Relaxed structures: Fm-3m Cu(100) on Fm-3m TbAs(100)

5 cells of Cu(100) on 2 of TbAs(100), with [031] along [001]; the film is strained by +3.2% and +3.2% in the plane and −4.8% along its normal. The learned potential PET-MAD placed the film on the substrate, for up to three pairs of terminations. DFT then relaxed up to 6 Å on each side of the interface, with the rest of the substrate held and the rest of the film rigid, and the same atoms of each slab alone.

The interface (As8Cu35Tb8), relaxed in r2SCAN+rVV10:
51
Lattice="4.1182 4.1182 0 -4.1182 4.1182 0 0 0 34.56" pbc="T T F"
As -0.001 0.005 6.735
As -0.001 4.123 6.735
Tb -2.062 2.065 6.875
Tb 2.056 2.065 6.875
Tb 0 0.003 9.668
As -2.062 2.062 9.697
As 2.056 2.062 9.697
Tb 0 4.122 9.668
As -0.001 0.003 12.573
Tb -2.06 2.062 12.582
Tb 2.059 2.062 12.582
As -0.001 4.121 12.553
Tb 0 0.004 15.42
Tb 0.001 4.121 15.363
As -2.059 2.063 15.556
As 2.06 2.062 15.556
Cu 0.819 2.395 17.704
Cu -1.721 3.306 17.705
Cu 1.732 4.934 17.703
Cu -0.809 5.849 17.704
Cu -4.111 4.121 18.108
Cu 0.006 4.121 19.344
Cu -0.832 1.726 19.495
Cu 2.401 3.284 19.495
Cu -2.387 4.959 19.495
Cu 0.843 6.515 19.495
Cu -4.112 4.121 21.134
Cu 0.817 2.479 21.166
Cu -1.636 3.31 21.166
Cu 1.648 4.932 21.166
Cu -0.805 5.763 21.167
Cu -0.817 1.65 22.846
Cu 2.477 3.297 22.846
Cu 0.006 4.121 22.846
Cu -2.465 4.944 22.846
Cu 0.83 6.592 22.846
Cu 0.829 2.474 24.513
Cu -1.642 3.297 24.513
Cu -4.112 4.121 24.513
Cu 1.653 4.944 24.513
Cu -0.818 5.768 24.513
Cu -0.819 1.648 26.215
Cu 2.475 3.296 26.215
Cu 0.005 4.119 26.215
Cu -2.466 4.943 26.215
Cu 0.828 6.59 26.215
Cu 0.829 2.471 27.851
Cu -1.642 3.295 27.851
Cu -4.113 4.119 27.851
Cu 1.652 4.942 27.851
Cu -0.819 5.766 27.851

The strained slab of Fm-3m Cu(100) alone (Cu35), relaxed in r2SCAN+rVV10:
35
Lattice="4.1182 4.1182 0 -4.1182 4.1182 0 0 0 23.04" pbc="T T F"
Cu 0.836 2.472 6.489
Cu -1.635 3.295 6.489
Cu -4.106 4.119 6.489
Cu 1.659 4.942 6.489
Cu -0.812 5.766 6.489
Cu -0.812 1.648 8.128
Cu 2.483 3.295 8.128
Cu 0.012 4.119 8.128
Cu -2.459 4.943 8.128
Cu 0.836 6.59 8.128
Cu 0.836 2.472 9.826
Cu -1.635 3.296 9.826
Cu -4.106 4.119 9.826
Cu 1.66 4.943 9.826
Cu -0.811 5.766 9.826
Cu -0.811 1.648 11.518
Cu 2.483 3.296 11.518
Cu 0.012 4.119 11.518
Cu -2.458 4.943 11.518
Cu 0.836 6.59 11.518
Cu 0.835 2.472 13.185
Cu -1.636 3.296 13.185
Cu -4.106 4.119 13.185
Cu 1.659 4.943 13.185
Cu -0.812 5.766 13.185
Cu -0.813 1.647 14.887
Cu 2.481 3.294 14.887
Cu 0.011 4.118 14.887
Cu -2.46 4.941 14.887
Cu 0.834 6.589 14.887
Cu 0.835 2.47 16.523
Cu -1.636 3.293 16.523
Cu -4.107 4.117 16.523
Cu 1.658 4.941 16.523
Cu -0.813 5.764 16.523
